Relaxed structures: P42/mbc SeO2(100) on P63/mmc WSe2(0001)

2 cells of SeO2(100) on 9 of WSe2(0001), with [011] along [11-20]; the film is strained by +4.0% and −2.2% in the plane and −0.3% along its normal. The learned potential PET-MAD placed the film on the substrate, for up to three pairs of terminations. DFT then relaxed up to 6 Å on each side of the interface, with the rest of the substrate held and the rest of the film rigid, and the same atoms of each slab alone.

The interface (80 O, 112 Se and 36 W atoms), relaxed in r2SCAN+rVV10:
228
Lattice="9.8979 0 0 -4.949 8.5719 0 0 0 60.48" pbc="T T F"
Se 1.656 0.946 6.729
Se 4.955 0.946 6.729
Se 8.255 0.946 6.729
Se 0.006 3.803 6.729
Se 3.306 3.803 6.729
Se 6.605 3.803 6.729
Se -1.643 6.66 6.729
Se 1.656 6.66 6.729
Se 4.955 6.66 6.729
W 0.004 1.898 8.392
W 3.303 1.898 8.392
W 6.602 1.898 8.392
W -1.646 4.755 8.392
W 1.653 4.755 8.392
W 4.953 4.755 8.392
W -3.296 7.613 8.392
W 0.004 7.613 8.392
W 3.303 7.613 8.392
Se 1.654 0.945 10.053
Se 4.953 0.945 10.053
Se 8.252 0.945 10.053
Se 0.004 3.802 10.053
Se 3.303 3.802 10.053
Se 6.603 3.802 10.053
Se -1.646 6.66 10.053
Se 1.653 6.66 10.053
Se 4.953 6.66 10.053
Se 0 1.905 13.369
Se 3.299 1.905 13.369
Se 6.599 1.905 13.369
Se -1.65 4.762 13.369
Se 1.65 4.762 13.369
Se 4.949 4.762 13.369
Se -3.299 7.619 13.369
Se 0 7.619 13.369
Se 3.299 7.619 13.369
W 1.65 0.952 15.035
W 4.949 0.952 15.035
W 8.248 0.952 15.035
W 0 3.81 15.035
W 3.299 3.81 15.035
W 6.599 3.81 15.035
W -1.65 6.667 15.035
W 1.65 6.667 15.035
W 4.949 6.667 15.035
Se 0 1.905 16.701
Se 3.299 1.905 16.701
Se 6.599 1.905 16.701
Se -1.65 4.762 16.701
Se 1.65 4.762 16.701
Se 4.949 4.762 16.701
Se -3.299 7.619 16.701
Se 0 7.619 16.701
Se 3.299 7.619 16.701
Se 1.65 0.952 19.91
Se 4.949 0.952 19.91
Se 8.248 0.952 19.91
Se 0 3.81 19.91
Se 3.299 3.81 19.91
Se 6.599 3.81 19.91
Se -1.65 6.667 19.91
Se 1.65 6.667 19.91
Se 4.949 6.667 19.91
W 0 1.905 21.577
W 3.299 1.905 21.577
W 6.599 1.905 21.577
W -1.65 4.762 21.577
W 1.65 4.762 21.577
W 4.949 4.762 21.577
W -3.299 7.619 21.577
W 0 7.619 21.577
W 3.299 7.619 21.577
Se 1.65 0.952 23.243
Se 4.949 0.952 23.243
Se 8.248 0.952 23.243
Se 0 3.81 23.243
Se 3.299 3.81 23.243
Se 6.599 3.81 23.243
Se -1.65 6.667 23.243
Se 1.65 6.667 23.243
Se 4.949 6.667 23.243
Se 0.009 1.909 26.507
Se 3.307 1.918 26.517
Se 6.608 1.914 26.518
Se -1.648 4.765 26.5
Se 1.663 4.77 26.504
Se 4.953 4.77 26.517
Se -3.292 7.629 26.506
Se 0.011 7.638 26.5
Se 3.314 7.632 26.507
W 1.659 0.961 28.179
W 4.956 0.962 28.18
W 8.261 0.96 28.182
W 0.005 3.819 28.164
W 3.304 3.821 28.188
W 6.606 3.82 28.18
W -1.632 6.671 28.159
W 1.658 6.68 28.164
W 4.959 6.676 28.178
Se 0.011 1.927 29.839
Se 3.306 1.911 29.85
Se 6.608 1.914 29.848
Se -1.637 4.774 29.838
Se 1.641 4.783 29.826
Se 4.959 4.775 29.849
Se -3.266 7.614 29.821
Se 0.01 7.625 29.837
Se 3.301 7.621 29.84
O -4.634 8.475 32.214
O 3.035 3.941 32.392
O 0.599 3.939 33.479
O 1.756 6.103 33.516
O 2.947 8.306 33.476
O -0.862 1.912 33.596
Se 9.662 0.165 33.684
Se 2.359 4.364 33.773
O 4.554 5.886 33.929
Se 5.961 5.094 33.972
Se 3.437 0.767 34.064
O 2.007 1.516 34.055
Se 2.247 7.288 34.736
Se -0.227 3.058 34.771
O -1.586 3.984 34.947
O -3.104 6.362 34.898
O 0.831 8.107 34.945
O 4.27 2.058 34.975
Se 6.031 2.27 35.373
O 5.649 4.038 35.418
Se -1.348 6.519 35.393
O -1.744 8.295 35.51
O 8.52 0.79 36.126
O 1.101 5.081 36.124
O 6.017 2.059 36.985
O -1.421 6.291 37.003
O 1.817 3.112 37.646
Se 8.803 0.561 37.709
O 0.688 0.914 37.726
Se 1.379 4.846 37.711
O 3.159 5.199 37.724
O 4.297 7.398 37.652
O -0.958 3.357 37.995
O 1.517 7.645 37.995
Se -2.364 4.134 38.259
Se 0.111 8.42 38.259
Se 1.325 2.002 38.989
Se 3.799 6.287 38.989
O 2.768 1.289 39.252
O 5.243 5.575 39.252
O 5.582 0.957 39.592
Se 5.128 2.679 39.564
O 6.895 3.069 39.557
O -1.841 5.243 39.592
Se -2.295 6.965 39.564
O -0.528 7.355 39.557
O 9.695 0.048 40.187
O 2.272 4.333 40.187
O 4.868 2.842 41.18
O -2.555 7.128 41.18
Se 9.441 0.217 41.804
O -0.923 1.936 41.789
O 0.25 4.112 41.819
Se 2.017 4.503 41.804
O 1.552 6.222 41.789
O 2.724 8.398 41.819
O 1.888 1.62 42.142
O 4.363 5.906 42.142
Se 3.331 0.906 42.4
Se 5.805 5.192 42.4
Se -0.404 3.056 43.116
Se 2.07 7.342 43.116
O -1.846 3.767 43.371
O 0.628 8.053 43.371
O 3.987 1.973 43.687
Se 5.756 2.353 43.688
O 5.283 4.069 43.723
O -3.437 6.259 43.687
Se -1.667 6.639 43.688
O -2.141 8.355 43.723
O 8.553 0.716 44.272
O 1.129 5.002 44.272
O 6.007 2.197 45.304
O -1.417 6.482 45.304
Se 8.817 0.545 45.887
O 0.682 0.954 45.901
O 1.849 3.108 45.873
Se 1.393 4.831 45.887
O 3.156 5.24 45.901
O 4.324 7.394 45.873
O -0.926 3.416 46.215
O 1.548 7.702 46.215
Se -2.364 4.134 46.478
Se 0.111 8.42 46.478
Se 1.325 2.002 47.208
Se 3.799 6.287 47.208
O 2.768 1.289 47.471
O 5.243 5.575 47.471
O 5.568 0.955 47.825
Se 5.132 2.69 47.815
O 6.914 3.052 47.758
O -1.856 5.241 47.825
Se -2.291 6.976 47.815
O -0.51 7.338 47.758
O 2.26 4.263 48.485
O 4.734 8.549 48.485
O 4.891 2.891 49.411
O -2.532 7.177 49.411
O -0.669 1.956 50.04
O 1.805 6.242 50.04
Se 9.655 0.187 50.093
Se 2.232 4.473 50.093
O 2.027 1.86 50.443
O 4.502 6.146 50.443
O 0.452 4.264 50.471
O 2.927 8.55 50.471
Se 3.378 0.968 50.79
Se 5.853 5.254 50.79
Se -0.313 3.002 51.463
Se 2.162 7.288 51.463
O -1.733 3.758 51.641
O 0.741 8.044 51.641
O 5.108 4.144 51.933
O -2.315 8.43 51.933
O 4.016 1.93 52.137
Se 5.781 2.415 52.135
O -3.408 6.216 52.137
Se -1.643 6.701 52.135
O 6.12 2.339 53.686
O -1.304 6.625 53.686

The strained slab of P42/mbc SeO2(100) alone (80 O and 40 Se atoms), relaxed in r2SCAN+rVV10:
120
Lattice="9.8979 0 0 -4.949 8.5719 0 0 0 35.84" pbc="T T F"
O -0.046 0.16 7.045
O 2.424 4.452 7.04
Se 9.489 0.256 8.588
O 0.306 4.043 8.554
Se 2.063 4.544 8.584
O 2.782 8.328 8.556
O -1.091 1.984 8.759
O 1.382 6.272 8.762
O 1.962 1.573 9.019
O 4.436 5.858 9.018
Se 3.38 0.823 9.216
Se 5.855 5.109 9.214
Se -0.354 3.1 9.902
Se 2.121 7.387 9.905
O 4.153 2.127 10.156
O -1.705 3.999 10.228
O -3.269 6.413 10.155
O 0.771 8.289 10.23
Se 5.925 2.312 10.573
Se -1.498 6.597 10.574
O 5.521 4.09 10.663
O -1.903 8.374 10.664
O 8.545 0.759 11.265
O 1.118 5.043 11.261
O 5.944 2.076 12.177
O -1.477 6.36 12.178
O 1.799 3.093 12.824
O 4.277 7.382 12.827
Se 8.794 0.545 12.858
O 0.674 0.898 12.912
Se 1.369 4.829 12.854
O 3.147 5.183 12.913
O -0.983 3.351 13.18
O 1.491 7.637 13.18
Se 7.511 4.128 13.446
Se 0.087 8.414 13.446
Se 1.301 1.995 14.176
Se 3.776 6.281 14.176
O 2.745 1.283 14.439
O 5.219 5.569 14.439
O 6.872 3.063 14.743
O -0.552 7.349 14.743
O 5.559 0.951 14.779
Se 5.104 2.673 14.751
O -1.865 5.237 14.779
Se -2.319 6.959 14.751
O 9.672 0.041 15.374
O 2.249 4.327 15.374
O 4.845 2.836 16.367
O -2.579 7.122 16.367
Se 9.417 0.211 16.991
O -0.946 1.93 16.976
O 0.226 4.106 17.006
Se 1.994 4.497 16.991
O 1.528 6.216 16.976
O 2.701 8.392 17.006
O 1.865 1.614 17.329
O 4.339 5.9 17.329
Se 3.307 0.9 17.587
Se 5.782 5.186 17.587
Se -0.428 3.05 18.303
Se 2.047 7.336 18.303
O -1.87 3.761 18.558
O 0.605 8.047 18.558
O 3.963 1.967 18.873
Se 5.733 2.347 18.875
O 5.259 4.063 18.91
O -3.46 6.253 18.873
Se -1.691 6.633 18.875
O -2.164 8.349 18.91
O 8.529 0.71 19.459
O 1.106 4.996 19.459
O 5.983 2.191 20.492
O -1.44 6.476 20.492
Se 8.793 0.539 21.074
O 0.658 0.948 21.087
O 1.826 3.102 21.06
Se 1.37 4.825 21.074
O 3.133 5.234 21.087
O 4.3 7.388 21.06
O -0.95 3.41 21.402
O 1.525 7.696 21.402
Se 7.511 4.128 21.665
Se 0.087 8.414 21.665
Se 1.301 1.995 22.395
Se 3.776 6.281 22.395
O 2.745 1.283 22.658
O 5.219 5.569 22.658
O 6.89 3.046 22.945
O -0.533 7.332 22.945
O 5.544 0.949 23.012
Se 5.109 2.684 23.002
O -1.879 5.235 23.012
Se -2.315 6.97 23.002
O 2.236 4.257 23.672
O 4.711 8.543 23.672
O 4.868 2.885 24.597
O -2.556 7.171 24.597
O -0.693 1.95 25.227
O 1.782 6.237 25.227
Se 9.632 0.181 25.28
Se 2.208 4.467 25.28
O 2.004 1.854 25.63
O 4.478 6.14 25.63
O 0.429 4.258 25.658
O 2.903 8.544 25.658
Se 3.354 0.963 25.977
Se 5.829 5.248 25.977
Se -0.336 2.996 26.65
Se 2.138 7.282 26.65
O -1.757 3.752 26.828
O 0.718 8.038 26.828
O 5.085 4.138 27.12
O -2.339 8.424 27.12
O 3.992 1.924 27.324
Se 5.757 2.409 27.322
O -3.431 6.21 27.324
Se -1.666 6.695 27.322
O 6.096 2.333 28.872
O -1.327 6.619 28.872
